Relaxed surfaces of Ti2VO6 (P42/mnm)

Miller indices refer to the conventional cell with roughly a = 4.6 Å, c = 9.0 Å. A slab's termination, or an adsorbate's site, needn't be the most stable one. Unless it was free, the lattice is the bulk crystal's, which may come from another functional.

A (110) slab (72 O, 24 Ti and 12 V atoms), relaxed in r2SCAN+U with the first 36 atoms held:
108
Lattice="8.9036 0 0 0 12.8677 0 0 0 23.7483" pbc="T T F"
O 4.452 3.217 9.32
O 4.452 9.651 9.32
O 1.485 3.217 9.368
O 7.419 3.217 9.368
O 1.485 9.651 9.368
O 7.419 9.651 9.368
Ti 1.506 0 10.627
V 4.452 0 10.627
Ti 7.397 0 10.627
O 0 1.307 10.627
O 2.967 1.259 10.627
O 5.937 1.259 10.627
V 0 3.217 10.627
Ti 2.945 3.217 10.627
Ti 5.958 3.217 10.627
O 0 5.127 10.627
O 2.967 5.175 10.627
O 5.937 5.175 10.627
Ti 1.506 6.434 10.627
V 4.452 6.434 10.627
Ti 7.397 6.434 10.627
O 0 7.741 10.627
O 2.967 7.693 10.627
O 5.937 7.693 10.627
V 0 9.651 10.627
Ti 2.945 9.651 10.627
Ti 5.958 9.651 10.627
O 0 11.56 10.627
O 2.967 11.608 10.627
O 5.937 11.608 10.627
O 1.485 3.217 11.887
O 4.452 3.217 11.934
O 7.419 3.217 11.887
O 1.485 9.651 11.887
O 4.452 9.651 11.934
O 7.419 9.651 11.887
O 1.464 0 6.101
O 1.454 6.434 6.129
O 4.552 0.001 6.203
O 7.624 0.002 6.208
O 4.537 6.435 6.204
O 7.623 6.436 6.193
O 0.06 1.991 7.216
O 2.948 1.975 7.197
O 6.06 1.985 7.198
O 0.058 4.448 7.224
O 6.058 4.447 7.186
O 2.94 4.46 7.203
V 0.174 6.425 7.177
O 0.057 8.426 7.221
O 2.941 8.407 7.206
O 6.056 8.423 7.185
O 0.061 10.882 7.219
O 2.947 10.891 7.194
O 6.062 10.885 7.199
V 0.199 12.86 7.164
Ti 6.113 0 7.301
Ti 3.151 6.432 7.288
Ti 6.11 6.434 7.293
Ti 3.16 12.865 7.282
Ti 1.551 3.212 7.524
V 4.502 3.219 7.454
Ti 7.452 3.213 7.521
Ti 1.551 9.644 7.524
V 4.502 9.652 7.454
Ti 7.453 9.651 7.521
O 1.387 0.001 8.612
O 1.374 6.435 8.645
O 4.462 -0.001 8.729
O 7.426 0.001 8.724
O 4.454 6.433 8.733
O 7.424 6.435 8.692
O 1.498 0 12.537
O 4.457 -0.001 12.523
O 4.437 6.433 12.525
O 7.542 0.001 12.641
O 1.366 6.435 12.586
O 7.412 6.435 12.58
Ti 1.489 3.21 13.73
Ti 7.391 3.215 13.73
Ti 1.489 9.647 13.73
Ti 7.391 9.65 13.73
V 4.44 3.22 13.799
V 4.44 9.653 13.799
Ti 3.066 6.432 13.948
Ti 5.781 0 13.962
O 5.998 1.971 14.042
O 8.878 1.992 14.039
O 8.901 4.448 14.019
O 2.878 4.46 14.041
Ti 6.019 6.434 13.952
O 2.88 8.407 14.038
O 8.9 8.425 14.022
O 5.999 10.898 14.042
O 8.878 10.881 14.037
Ti 2.827 12.865 13.957
O 2.888 1.989 14.067
O 5.997 4.448 14.075
V 0.078 6.427 14.064
O 5.994 8.422 14.076
O 2.886 10.878 14.07
V 8.741 12.86 14.086
O 1.314 0.002 15.047
O 4.39 0 15.047
O 4.468 6.434 15.037
O 7.474 0.001 15.147
O 1.388 6.435 15.092
O 7.563 6.435 15.062

A (110) slab (72 O, 24 Ti and 12 V atoms), relaxed in r2SCAN+U with the first 36 atoms held:
108
Lattice="8.9036 0 0 0 12.8677 0 0 0 23.7483" pbc="T T F"
O 1.464 0 6.101
O 1.454 6.434 6.129
O 4.552 0.001 6.203
O 7.624 0.002 6.208
O 4.537 6.435 6.204
O 7.623 6.436 6.193
O 0.06 1.991 7.216
O 2.948 1.975 7.197
O 6.06 1.985 7.198
O 0.058 4.448 7.224
O 6.058 4.447 7.187
O 2.94 4.46 7.203
V 0.174 6.425 7.178
O 0.057 8.426 7.221
O 2.941 8.407 7.206
O 6.056 8.423 7.185
O 0.061 10.882 7.219
O 2.947 10.891 7.194
O 6.062 10.885 7.199
V 0.199 12.86 7.164
Ti 6.113 0 7.301
Ti 3.151 6.432 7.288
Ti 6.11 6.434 7.293
Ti 3.16 12.865 7.282
Ti 1.551 3.212 7.524
V 4.502 3.219 7.454
Ti 7.452 3.213 7.522
Ti 1.551 9.644 7.524
V 4.502 9.652 7.454
Ti 7.453 9.651 7.522
O 1.387 0.001 8.612
O 1.374 6.435 8.645
O 4.462 -0.001 8.729
O 7.426 0.001 8.724
O 4.454 6.433 8.733
O 7.424 6.435 8.692
O 4.462 3.215 9.344
O 4.462 9.651 9.344
O 1.491 3.211 9.354
O 7.41 3.21 9.353
O 1.49 9.654 9.354
O 7.411 9.656 9.353
O 2.961 1.279 10.587
O 8.894 1.338 10.632
Ti 2.987 3.183 10.619
Ti 5.903 3.171 10.625
V 8.898 3.256 10.617
O 8.89 5.063 10.616
O 2.96 5.151 10.593
O 5.941 5.154 10.649
Ti 1.545 6.424 10.645
V 4.446 6.433 10.628
Ti 7.345 6.424 10.585
O 2.957 7.715 10.593
O 5.944 7.709 10.648
O 8.892 7.804 10.619
V 8.898 9.593 10.618
Ti 2.986 9.672 10.619
Ti 5.903 9.686 10.625
O 8.894 11.536 10.629
O 2.961 11.586 10.587
V 4.444 12.865 10.64
Ti 7.437 12.86 10.569
O 5.944 1.276 10.66
O 5.944 11.588 10.66
Ti 1.476 12.86 10.672
O 1.478 3.211 11.89
O 4.434 3.215 11.9
O 7.402 3.216 11.891
O 4.434 9.65 11.9
O 1.476 9.661 11.89
O 7.404 9.654 11.891
O 1.498 -0.001 12.528
O 4.439 -0.001 12.503
O 1.459 6.431 12.518
O 4.424 6.433 12.507
O 7.525 6.43 12.612
O 7.527 12.864 12.673
Ti 1.431 3.215 13.718
Ti 7.338 3.218 13.712
Ti 1.431 9.659 13.718
Ti 7.338 9.652 13.712
V 4.382 3.217 13.793
V 4.382 9.649 13.792
Ti 2.753 0.002 14.002
Ti 5.722 0 13.971
O 5.932 1.971 14.039
O 8.825 1.983 14.047
O 8.826 4.446 14.024
O 2.832 4.451 14.045
O 5.931 4.459 14.04
Ti 2.766 6.436 13.97
Ti 5.724 6.434 13.96
O 2.829 8.418 14.044
O 5.931 8.405 14.04
O 8.829 8.415 14.02
O 5.931 10.893 14.038
V 8.645 0.004 14.102
O 2.838 1.989 14.056
V 8.677 6.438 14.063
O 2.839 10.88 14.056
O 8.822 10.877 14.052
O 1.259 6.431 15.035
O 4.336 6.433 15.044
O 7.413 6.434 15.128
O 1.261 12.865 15.057
O 4.337 12.866 15.057
O 7.399 0 15.181

A (110) slab with CO added as an adsorbate (1 C, 73 O, 24 Ti and 12 V atoms), relaxed in r2SCAN+U with the first 36 atoms held:
110
Lattice="8.9036 0 0 0 12.8677 0 0 0 23.7483" pbc="T T F"
O 1.464 0 6.101
O 1.454 6.434 6.129
O 4.552 0.001 6.203
O 7.624 0.002 6.208
O 4.537 6.435 6.204
O 7.623 6.436 6.193
O 0.06 1.991 7.216
O 2.948 1.975 7.197
O 6.06 1.985 7.198
O 0.058 4.448 7.224
O 6.058 4.447 7.187
O 2.94 4.46 7.203
V 0.174 6.425 7.178
O 0.057 8.426 7.221
O 2.941 8.407 7.206
O 6.056 8.423 7.185
O 0.061 10.882 7.219
O 2.947 10.891 7.194
O 6.062 10.885 7.199
V 0.199 12.86 7.164
Ti 6.113 0 7.301
Ti 3.151 6.432 7.288
Ti 6.11 6.434 7.293
Ti 3.16 12.865 7.282
Ti 1.551 3.212 7.524
V 4.502 3.219 7.454
Ti 7.452 3.213 7.522
Ti 1.551 9.644 7.524
V 4.502 9.652 7.454
Ti 7.453 9.651 7.522
O 1.387 0.001 8.612
O 1.374 6.435 8.645
O 4.462 -0.001 8.729
O 7.426 0.001 8.724
O 4.454 6.433 8.733
O 7.424 6.435 8.692
O 4.462 3.211 9.344
O 1.497 9.652 9.35
O 7.405 9.654 9.349
O 1.491 3.209 9.354
O 7.41 3.208 9.353
O 4.464 9.645 9.35
O 2.96 1.278 10.585
O 8.897 1.346 10.632
Ti 2.986 3.178 10.618
Ti 5.903 3.172 10.622
V 8.899 3.235 10.618
O 2.959 5.144 10.586
O 5.944 5.149 10.645
O 8.89 5.057 10.617
Ti 1.543 6.416 10.635
V 4.448 6.428 10.621
Ti 7.358 6.416 10.579
O 2.953 7.703 10.599
O 8.891 7.792 10.616
V 8.897 9.587 10.578
O 8.898 11.54 10.622
O 2.96 11.591 10.589
Ti 7.428 12.846 10.566
V 4.446 12.864 10.631
O 5.947 1.276 10.66
O 5.949 7.699 10.66
Ti 3.015 9.662 10.659
Ti 5.868 9.669 10.668
O 5.947 11.594 10.665
Ti 1.48 12.846 10.659
O 1.481 3.21 11.899
O 4.433 3.212 11.903
O 7.401 3.214 11.899
O 1.465 9.658 11.872
O 4.432 9.651 11.905
O 7.419 9.657 11.873
O 1.499 0.004 12.528
O 4.443 0.014 12.505
O 1.455 6.411 12.523
O 4.418 6.402 12.504
O 7.528 6.413 12.621
O 7.532 0.002 12.669
Ti 1.433 3.209 13.723
Ti 7.338 3.217 13.714
Ti 1.427 9.657 13.688
Ti 7.355 9.654 13.682
V 4.383 3.212 13.791
Ti 5.723 6.419 13.942
Ti 2.766 -0.001 13.978
Ti 5.734 0.001 13.956
O 8.827 4.438 14.04
O 5.926 4.456 14.048
Ti 2.758 6.418 13.955
O 2.821 8.406 13.991
O 5.946 8.392 13.975
O 8.827 8.409 14.002
V 4.391 9.623 13.992
O 2.841 10.869 14.015
O 5.934 10.882 14.008
O 8.829 10.873 14.031
V 8.662 0.01 14.092
O 2.842 1.981 14.062
O 5.933 1.969 14.051
O 8.826 1.982 14.055
O 2.835 4.444 14.066
V 8.674 6.43 14.065
O 1.261 6.434 15.037
O 4.34 6.473 15.038
O 1.277 12.854 15.047
O 7.41 6.434 15.131
O 4.351 12.829 15.052
O 7.414 12.854 15.173
C 4.391 9.516 16.118
O 4.392 9.426 17.238

A (110) slab with CO added as an adsorbate (1 C, 73 O, 24 Ti and 12 V atoms), relaxed in r2SCAN+U with the first 36 atoms held:
110
Lattice="8.9036 0 0 0 12.8677 0 0 0 23.7483" pbc="T T F"
O 1.464 0 6.101
O 1.454 6.434 6.129
O 4.552 0.001 6.203
O 7.624 0.002 6.208
O 4.537 6.435 6.204
O 7.623 6.436 6.193
O 0.06 1.991 7.216
O 2.948 1.975 7.197
O 6.06 1.985 7.198
O 0.058 4.448 7.224
O 6.058 4.447 7.187
O 2.94 4.46 7.203
V 0.174 6.425 7.178
O 0.057 8.426 7.221
O 2.941 8.407 7.206
O 6.056 8.423 7.185
O 0.061 10.882 7.219
O 2.947 10.891 7.194
O 6.062 10.885 7.199
V 0.199 12.86 7.164
Ti 6.113 0 7.301
Ti 3.151 6.432 7.288
Ti 6.11 6.434 7.293
Ti 3.16 12.865 7.282
Ti 1.551 3.212 7.524
V 4.502 3.219 7.454
Ti 7.452 3.213 7.522
Ti 1.551 9.644 7.524
V 4.502 9.652 7.454
Ti 7.453 9.651 7.522
O 1.387 0.001 8.612
O 1.374 6.435 8.645
O 4.462 -0.001 8.729
O 7.426 0.001 8.724
O 4.454 6.433 8.733
O 7.424 6.435 8.692
O 4.462 3.215 9.344
O 4.446 9.65 9.341
O 1.49 3.212 9.354
O 7.408 3.209 9.354
O 1.489 9.654 9.36
O 7.418 9.657 9.351
O 2.96 1.279 10.583
O 8.894 1.342 10.629
Ti 2.986 3.182 10.617
Ti 5.902 3.173 10.627
V 8.896 3.249 10.619
O 2.96 5.149 10.589
O 8.89 5.062 10.615
O 5.943 5.153 10.649
Ti 1.544 6.419 10.641
V 4.445 6.432 10.628
Ti 7.348 6.421 10.577
O 2.956 7.712 10.599
O 5.945 7.708 10.645
O 8.891 7.8 10.624
V 0.002 9.59 10.635
Ti 5.889 9.679 10.589
O 8.895 11.54 10.635
O 2.959 11.588 10.596
V 4.438 12.864 10.638
Ti 7.426 12.855 10.565
O 5.945 1.277 10.661
Ti 2.954 9.67 10.655
O 5.943 11.59 10.657
Ti 1.469 12.859 10.669
O 1.478 3.211 11.893
O 4.432 3.215 11.903
O 7.403 3.216 11.896
O 4.443 9.649 11.888
O 1.469 9.659 11.919
O 7.395 9.655 11.872
O 1.497 0.019 12.53
O 4.44 0.009 12.504
O 1.46 6.418 12.518
O 4.428 6.427 12.506
O 7.531 6.423 12.619
O 7.532 0.013 12.674
Ti 1.429 3.217 13.719
Ti 7.336 3.223 13.716
Ti 7.339 9.66 13.683
V 4.384 3.221 13.795
Ti 1.444 9.661 13.805
V 4.398 9.651 13.768
Ti 2.751 0.014 13.994
Ti 5.714 0.004 13.972
O 5.933 1.976 14.046
O 8.83 4.448 14.036
O 5.932 4.463 14.043
Ti 2.758 6.428 13.963
Ti 5.715 6.44 13.966
O 2.851 8.411 14.018
O 5.933 8.407 14.031
O 8.807 8.411 13.997
O 2.863 10.89 14.026
O 5.93 10.9 14.032
O 8.802 10.891 14.021
V 8.641 0.011 14.097
O 2.837 1.992 14.066
O 8.827 1.986 14.059
O 2.831 4.451 14.052
V 8.667 6.442 14.059
O 4.33 6.436 15.049
O 1.26 6.456 15.038
O 4.334 0.004 15.062
O 7.411 6.438 15.135
O 1.264 12.842 15.058
O 7.4 0.003 15.183
C 1.401 9.618 16.228
O 1.417 9.556 17.348

A (110) slab with CO added as an adsorbate (1 C, 73 O, 24 Ti and 12 V atoms), relaxed in r2SCAN+U with the first 36 atoms held:
110
Lattice="8.9036 0 0 0 12.8677 0 0 0 23.7483" pbc="T T F"
O 1.464 0 6.101
O 1.454 6.434 6.129
O 4.552 0.001 6.203
O 7.624 0.002 6.208
O 4.537 6.435 6.204
O 7.623 6.436 6.193
O 0.06 1.991 7.216
O 2.948 1.975 7.197
O 6.06 1.985 7.198
O 0.058 4.448 7.224
O 6.058 4.447 7.187
O 2.94 4.46 7.203
V 0.174 6.425 7.178
O 0.057 8.426 7.221
O 2.941 8.407 7.206
O 6.056 8.423 7.185
O 0.061 10.882 7.219
O 2.947 10.891 7.194
O 6.062 10.885 7.199
V 0.199 12.86 7.164
Ti 6.113 0 7.301
Ti 3.151 6.432 7.288
Ti 6.11 6.434 7.293
Ti 3.16 12.865 7.282
Ti 1.551 3.212 7.524
V 4.502 3.219 7.454
Ti 7.452 3.213 7.522
Ti 1.551 9.644 7.524
V 4.502 9.652 7.454
Ti 7.453 9.651 7.522
O 1.387 0.001 8.612
O 1.374 6.435 8.645
O 4.462 -0.001 8.729
O 7.426 0.001 8.724
O 4.454 6.433 8.733
O 7.424 6.435 8.692
O 4.463 3.197 9.342
O 1.496 9.649 9.35
O 4.463 9.628 9.348
O 7.406 9.65 9.349
O 1.487 3.214 9.355
O 7.414 3.213 9.354
O 2.955 1.263 10.577
O 8.896 1.36 10.625
Ti 2.988 3.141 10.615
Ti 5.905 3.135 10.621
V 8.899 3.1 10.617
O 2.97 5.126 10.588
O 5.935 5.131 10.643
O 8.89 5.099 10.62
Ti 1.518 6.315 10.634
Ti 7.385 6.313 10.574
V 4.447 6.419 10.624
O 2.95 7.685 10.594
O 8.891 7.781 10.616
V 8.898 9.516 10.577
O 8.899 11.55 10.62
O 2.97 11.571 10.591
Ti 1.51 12.749 10.646
Ti 7.392 12.745 10.574
V 4.445 12.852 10.626
O 5.948 1.261 10.658
O 5.953 7.682 10.66
Ti 3.015 9.577 10.659
Ti 5.87 9.579 10.665
O 5.931 11.573 10.66
O 1.478 3.216 11.894
O 4.434 3.197 11.901
O 7.405 3.218 11.894
O 4.432 9.624 11.907
O 1.461 9.654 11.869
O 7.421 9.656 11.869
O 1.486 0.017 12.517
O 4.43 0.019 12.501
O 1.469 6.423 12.524
O 4.428 6.406 12.501
O 7.529 0.011 12.647
O 7.526 6.421 12.631
Ti 1.435 3.223 13.718
Ti 7.34 3.226 13.711
Ti 1.424 9.66 13.685
Ti 7.356 9.661 13.678
V 4.384 3.216 13.789
Ti 5.726 0.012 13.948
Ti 5.725 6.43 13.948
Ti 2.759 0.011 13.964
O 5.933 1.974 14.046
O 8.826 1.986 14.042
O 8.829 4.444 14.041
O 5.929 4.462 14.045
Ti 2.757 6.431 13.956
O 2.826 8.421 14.005
O 5.943 8.408 13.992
O 8.826 8.419 14.009
V 4.39 9.646 13.989
O 2.832 10.884 14.001
O 5.935 10.897 13.99
O 8.827 10.884 14.019
V 8.662 0.021 14.081
O 2.838 1.988 14.065
O 2.839 4.451 14.057
V 8.672 6.439 14.067
O 1.264 6.44 15.037
O 4.342 6.473 15.04
O 4.344 12.834 15.042
O 1.267 12.858 15.038
O 7.413 6.441 15.137
O 7.409 12.862 15.155
C 4.389 9.643 16.127
O 4.393 9.639 17.25

A (110) slab (72 O, 24 Ti and 12 V atoms), relaxed in r2SCAN+U with the first 36 atoms held:
108
Lattice="8.9036 0 0 0 12.8677 0 0 0 23.7483" pbc="T T F"
O 1.464 0 6.101
O 1.454 6.434 6.129
O 4.552 0.001 6.203
O 7.624 0.002 6.208
O 4.537 6.435 6.204
O 7.623 6.436 6.193
O 0.06 1.991 7.216
O 2.948 1.975 7.197
O 6.06 1.985 7.198
O 0.058 4.448 7.224
O 6.058 4.447 7.187
O 2.94 4.46 7.203
V 0.174 6.425 7.178
O 0.057 8.426 7.221
O 2.941 8.407 7.206
O 6.056 8.423 7.185
O 0.061 10.882 7.219
O 2.947 10.891 7.194
O 6.062 10.885 7.199
V 0.199 12.86 7.164
Ti 6.113 0 7.301
Ti 3.151 6.432 7.288
Ti 6.11 6.434 7.293
Ti 3.16 12.865 7.282
Ti 1.551 3.212 7.524
V 4.502 3.219 7.454
Ti 7.452 3.213 7.522
Ti 1.551 9.644 7.524
V 4.502 9.652 7.454
Ti 7.453 9.651 7.522
O 1.387 0.001 8.612
O 1.374 6.435 8.645
O 4.462 -0.001 8.729
O 7.426 0.001 8.724
O 4.454 6.433 8.733
O 7.424 6.435 8.692
O 4.463 3.196 9.342
O 4.462 9.629 9.343
O 1.487 3.214 9.354
O 7.414 3.213 9.354
O 1.487 9.65 9.355
O 7.414 9.65 9.354
O 2.955 1.259 10.581
O 8.895 1.352 10.623
Ti 2.987 3.139 10.617
Ti 5.904 3.133 10.623
V 8.898 3.091 10.616
O 2.97 5.128 10.591
O 5.934 5.133 10.645
O 8.89 5.104 10.62
Ti 1.515 6.312 10.643
Ti 7.389 6.309 10.579
V 4.447 6.415 10.633
O 2.953 7.693 10.587
O 8.89 7.788 10.621
V 8.898 9.524 10.616
Ti 2.987 9.572 10.617
Ti 5.904 9.57 10.623
O 8.898 11.54 10.623
O 2.971 11.563 10.587
Ti 7.389 12.744 10.578
V 4.445 12.848 10.634
O 5.948 1.257 10.66
O 5.951 7.69 10.651
O 5.93 11.566 10.654
Ti 1.513 12.748 10.657
O 1.475 3.214 11.886
O 4.433 3.196 11.898
O 7.407 3.219 11.887
O 1.474 9.649 11.887
O 4.433 9.628 11.898
O 7.406 9.655 11.887
O 1.487 0.004 12.517
O 1.477 6.438 12.521
O 4.431 6.431 12.498
O 4.432 12.865 12.502
O 7.526 -0.001 12.647
O 7.524 6.433 12.629
Ti 1.432 3.221 13.715
Ti 7.339 3.231 13.708
Ti 1.432 9.656 13.715
Ti 7.339 9.666 13.708
V 4.383 3.217 13.79
V 4.383 9.65 13.79
Ti 2.762 0.003 13.98
Ti 5.725 0.008 13.966
O 5.936 1.976 14.036
O 8.822 1.986 14.035
O 8.83 4.448 14.029
O 2.833 4.45 14.042
O 5.929 4.464 14.033
Ti 2.756 6.437 13.971
Ti 5.726 6.442 13.965
O 5.936 8.411 14.035
O 8.822 8.419 14.027
O 2.835 10.884 14.043
O 5.928 10.899 14.034
O 8.83 10.881 14.038
V 8.66 0.016 14.084
O 2.837 1.988 14.051
V 8.668 6.45 14.07
O 2.835 8.422 14.051
O 1.262 0.003 15.041
O 4.338 0.003 15.049
O 1.259 6.437 15.04
O 4.337 6.436 15.043
O 7.41 6.433 15.141
O 7.407 -0.001 15.158

A (110) slab with H2O added as an adsorbate (2 H, 73 O, 24 Ti and 12 V atoms), relaxed in r2SCAN+U with the first 36 atoms held:
111
Lattice="8.9036 0 0 0 12.8677 0 0 0 23.7483" pbc="T T F"
O 1.464 0 6.101
O 1.454 6.434 6.129
O 4.552 0.001 6.203
O 7.624 0.002 6.208
O 4.537 6.435 6.204
O 7.623 6.436 6.193
O 0.06 1.991 7.216
O 2.948 1.975 7.197
O 6.06 1.985 7.198
O 0.058 4.448 7.224
O 6.058 4.447 7.187
O 2.94 4.46 7.203
V 0.174 6.425 7.178
O 0.057 8.426 7.221
O 2.941 8.407 7.206
O 6.056 8.423 7.185
O 0.061 10.882 7.219
O 2.947 10.891 7.194
O 6.062 10.885 7.199
V 0.199 12.86 7.164
Ti 6.113 0 7.301
Ti 3.151 6.432 7.288
Ti 6.11 6.434 7.293
Ti 3.16 12.865 7.282
Ti 1.551 3.212 7.524
V 4.502 3.219 7.454
Ti 7.452 3.213 7.522
Ti 1.551 9.644 7.524
V 4.502 9.652 7.454
Ti 7.453 9.651 7.522
O 1.387 0.001 8.612
O 1.374 6.435 8.645
O 4.462 -0.001 8.729
O 7.426 0.001 8.724
O 4.454 6.433 8.733
O 7.424 6.435 8.692
O 4.464 3.201 9.344
O 4.441 9.636 9.336
O 7.425 9.655 9.349
O 1.488 3.218 9.354
O 7.413 3.219 9.354
O 1.486 9.654 9.361
O 2.956 1.264 10.572
O 8.892 1.359 10.614
Ti 2.989 3.144 10.616
Ti 5.906 3.136 10.627
V 8.899 3.099 10.617
O 2.97 5.13 10.592
O 8.891 5.103 10.623
Ti 1.516 6.317 10.641
Ti 7.387 6.313 10.574
V 4.447 6.421 10.631
O 2.953 7.693 10.592
O 5.95 7.687 10.639
O 8.89 7.782 10.623
V 0.006 9.518 10.64
Ti 5.887 9.574 10.574
O 2.967 11.571 10.608
O 8.897 11.551 10.638
Ti 7.391 12.746 10.566
V 4.445 12.853 10.633
O 5.948 1.261 10.652
O 5.934 5.134 10.651
Ti 2.945 9.578 10.667
O 5.929 11.571 10.653
Ti 1.51 12.759 10.652
O 1.476 3.214 11.889
O 4.433 3.196 11.902
O 7.409 3.212 11.895
O 1.466 9.637 11.922
O 4.448 9.617 11.878
O 7.392 9.644 11.862
O 4.438 0.03 12.503
O 1.474 0.058 12.517
O 1.48 6.437 12.525
O 4.432 6.436 12.502
O 7.52 0.043 12.645
O 7.526 6.43 12.63
Ti 1.432 3.23 13.718
Ti 7.343 3.232 13.717
Ti 7.344 9.666 13.673
V 4.388 3.221 13.794
Ti 1.449 9.674 13.838
V 4.403 9.656 13.752
O 2.888 10.916 13.924
O 8.791 10.92 13.929
Ti 2.748 0.022 13.963
Ti 5.706 0.011 13.973
O 8.83 4.444 14.04
O 2.838 4.455 14.049
O 5.937 4.466 14.034
Ti 2.754 6.436 13.97
Ti 5.722 6.45 13.965
O 5.934 8.413 14.035
O 8.813 8.422 14.003
O 5.932 10.908 14.011
V 8.639 0.019 14.055
O 2.835 1.996 14.072
O 5.936 1.981 14.061
O 8.84 1.978 14.059
V 8.665 6.471 14.065
O 2.847 8.434 14.077
O 1.261 6.448 15.041
O 4.338 6.437 15.049
O 7.412 6.445 15.142
O 1.276 12.783 15.059
O 4.325 12.864 15.059
O 7.41 12.859 15.155
O 1.278 10.099 16.003
H 1.283 11.08 16.01
H 2.003 9.805 16.565

A (110) slab with H2O added as an adsorbate (2 H, 73 O, 24 Ti and 12 V atoms), relaxed in r2SCAN+U with the first 36 atoms held:
111
Lattice="8.9036 0 0 0 12.8677 0 0 0 23.7483" pbc="T T F"
O 1.464 0 6.101
O 1.454 6.434 6.129
O 4.552 0.001 6.203
O 7.624 0.002 6.208
O 4.537 6.435 6.204
O 7.623 6.436 6.193
O 0.06 1.991 7.216
O 2.948 1.975 7.197
O 6.06 1.985 7.198
O 0.058 4.448 7.224
O 6.058 4.447 7.187
O 2.94 4.46 7.203
V 0.174 6.425 7.178
O 0.057 8.426 7.221
O 2.941 8.407 7.206
O 6.056 8.423 7.185
O 0.061 10.882 7.219
O 2.947 10.891 7.194
O 6.062 10.885 7.199
V 0.199 12.86 7.164
Ti 6.113 0 7.301
Ti 3.151 6.432 7.288
Ti 6.11 6.434 7.293
Ti 3.16 12.865 7.282
Ti 1.551 3.212 7.524
V 4.502 3.219 7.454
Ti 7.452 3.213 7.522
Ti 1.551 9.644 7.524
V 4.502 9.652 7.454
Ti 7.453 9.651 7.522
O 1.387 0.001 8.612
O 1.374 6.435 8.645
O 4.462 -0.001 8.729
O 7.426 0.001 8.724
O 4.454 6.433 8.733
O 7.424 6.435 8.692
O 1.477 3.213 9.35
O 4.483 3.2 9.338
O 4.463 9.631 9.343
O 7.414 3.214 9.361
O 1.489 9.652 9.354
O 7.414 9.651 9.354
O 2.957 1.253 10.571
O 8.897 1.345 10.628
Ti 3.006 3.137 10.569
V 8.888 3.084 10.637
O 2.972 5.132 10.588
O 8.889 5.111 10.631
Ti 1.513 6.312 10.641
Ti 7.391 6.314 10.58
V 4.447 6.417 10.617
O 2.952 7.695 10.579
O 5.947 7.692 10.647
O 8.892 7.792 10.616
V 8.901 9.528 10.616
Ti 2.987 9.572 10.618
Ti 5.904 9.574 10.622
O 8.899 11.537 10.623
O 2.974 11.562 10.587
Ti 7.393 12.743 10.575
V 4.449 12.848 10.626
O 5.949 1.251 10.667
Ti 5.942 3.133 10.67
O 5.932 5.14 10.661
O 5.931 11.564 10.653
Ti 1.518 12.75 10.658
O 1.491 3.208 11.861
O 4.422 3.187 11.88
O 7.413 3.204 11.92
O 1.477 9.648 11.891
O 4.435 9.628 11.901
O 7.409 9.652 11.889
O 1.476 6.461 12.524
O 4.411 6.457 12.5
O 1.491 12.864 12.518
O 4.431 12.862 12.507
O 7.525 6.474 12.626
O 7.526 12.856 12.649
Ti 1.43 3.223 13.678
Ti 1.438 9.663 13.72
Ti 7.346 9.663 13.709
V 4.368 3.224 13.756
Ti 7.335 3.233 13.819
V 4.386 9.653 13.792
O 5.903 4.487 13.934
O 8.864 4.478 13.936
Ti 5.724 6.45 13.928
Ti 2.766 0.013 13.981
Ti 5.725 0 13.956
O 2.841 1.99 14.048
O 5.922 1.98 14.041
O 8.847 1.978 13.989
O 2.838 4.457 14.028
Ti 2.774 6.44 13.962
O 5.945 8.413 14.049
O 8.826 8.418 14.045
O 5.935 10.898 14.042
O 8.831 10.882 14.045
V 8.665 0.022 14.079
V 8.686 6.446 14.057
O 2.839 8.426 14.066
O 2.839 10.886 14.05
O 1.267 0.003 15.042
O 1.264 6.431 15.037
O 4.353 6.431 15.039
O 4.345 0.004 15.054
O 7.42 6.358 15.146
O 7.413 0.026 15.159
O 7.482 3.52 16.028
H 7.406 4.48 16.161
H 6.799 3.101 16.562
